Relaxed surfaces of NbBC (Cmcm)

Miller indices refer to the conventional cell with roughly a = 3.2 Å, b = 11.8 Å, c = 3.1 Å. A slab's termination, or an adsorbate's site, needn't be the most stable one. Unless it was free, the lattice is the bulk crystal's, which may come from another functional.

A (010) slab (4 B, 4 C and 4 Nb atoms), relaxed in r2SCAN:
12
Lattice="3.1389 0 0 0 3.1724 0 0 0 24.365" pbc="T T F"
C 2.354 0 7.37
Nb 0.785 1.586 7.88
B 2.354 0 8.938
B 0.785 0 9.74
Nb 2.354 1.586 10.833
C 0.785 0 11.276
C 2.354 1.586 13.089
Nb 0.785 0 13.532
B 2.354 1.586 14.625
B 0.785 1.586 15.427
Nb 2.354 0 16.485
C 0.785 1.586 16.995

A (010) slab with H added as an adsorbate (16 B, 16 C, 1 H and 16 Nb atoms), relaxed in r2SCAN with the first 24 atoms held:
49
Lattice="0 6.3449 0 -6.2777 -3.1724 0 0 0 24.365" pbc="T T F"
C -3.924 0 6.12
C -0.785 0 6.12
C -3.924 3.172 6.12
C -0.785 3.172 6.12
Nb -5.493 -1.586 6.63
Nb -5.493 1.586 6.63
Nb -2.354 1.586 6.63
Nb -2.354 4.759 6.63
B -3.924 0 7.688
B -0.785 0 7.688
B -3.924 3.172 7.688
B -0.785 3.172 7.688
B -5.493 0 8.49
B -2.354 0 8.49
B -5.493 3.172 8.49
B -2.354 3.172 8.49
Nb -3.924 -1.586 9.583
Nb -3.924 1.586 9.583
Nb -0.785 1.586 9.583
Nb -0.785 4.759 9.583
C -5.493 0 10.026
C -2.354 0 10.026
C -5.493 3.172 10.026
C -2.354 3.172 10.026
C -3.935 -1.587 11.841
C -3.924 1.586 11.825
C -0.77 1.586 11.849
C -0.791 4.758 11.833
Nb -5.496 0.006 12.294
Nb -2.353 0.004 12.297
Nb -5.496 3.166 12.294
Nb -2.353 3.167 12.297
B -3.946 -1.586 13.377
B -3.931 1.586 13.355
B -0.742 1.585 13.391
B -0.813 4.758 13.368
B -5.458 -1.587 14.237
B -5.526 1.585 14.167
B -2.32 1.585 14.151
B -2.404 4.757 14.161
Nb -0.832 -0.042 15.205
Nb -3.886 0.116 15.163
Nb -3.887 3.054 15.164
Nb -0.832 3.212 15.204
C -5.505 1.584 15.748
C -2.352 1.585 15.738
C -2.39 4.757 15.73
C -5.597 -1.59 15.793
H -5.058 -1.584 16.74

A (010) slab (16 B, 16 C and 16 Nb atoms), relaxed in r2SCAN with the first 24 atoms held:
48
Lattice="0 6.3449 0 -6.2777 -3.1724 0 0 0 24.365" pbc="T T F"
C -3.924 0 6.12
C -0.785 0 6.12
C -3.924 3.172 6.12
C -0.785 3.172 6.12
Nb -5.493 -1.586 6.63
Nb -5.493 1.586 6.63
Nb -2.354 1.586 6.63
Nb -2.354 4.759 6.63
B -3.924 0 7.688
B -0.785 0 7.688
B -3.924 3.172 7.688
B -0.785 3.172 7.688
B -5.493 0 8.49
B -2.354 0 8.49
B -5.493 3.172 8.49
B -2.354 3.172 8.49
Nb -3.924 -1.586 9.583
Nb -3.924 1.586 9.583
Nb -0.785 1.586 9.583
Nb -0.785 4.759 9.583
C -5.493 0 10.026
C -2.354 0 10.026
C -5.493 3.172 10.026
C -2.354 3.172 10.026
C -3.924 -1.586 11.841
C -3.924 1.586 11.842
C -0.786 1.586 11.842
C -0.785 4.758 11.842
Nb -5.495 -0.001 12.289
Nb -2.356 -0.001 12.288
Nb -5.494 3.174 12.289
Nb -2.356 3.174 12.288
B -3.925 -1.586 13.378
B -3.925 1.586 13.379
B -0.787 1.586 13.379
B -0.787 4.759 13.379
B -5.495 -1.586 14.178
B -5.496 1.586 14.179
B -2.356 1.586 14.179
B -2.357 4.759 14.179
Nb -3.926 0.004 15.237
Nb -0.786 0 15.237
Nb -3.926 3.169 15.238
Nb -0.787 3.173 15.237
C -5.494 -1.586 15.746
C -5.496 1.587 15.747
C -2.355 1.586 15.748
C -2.357 4.76 15.746
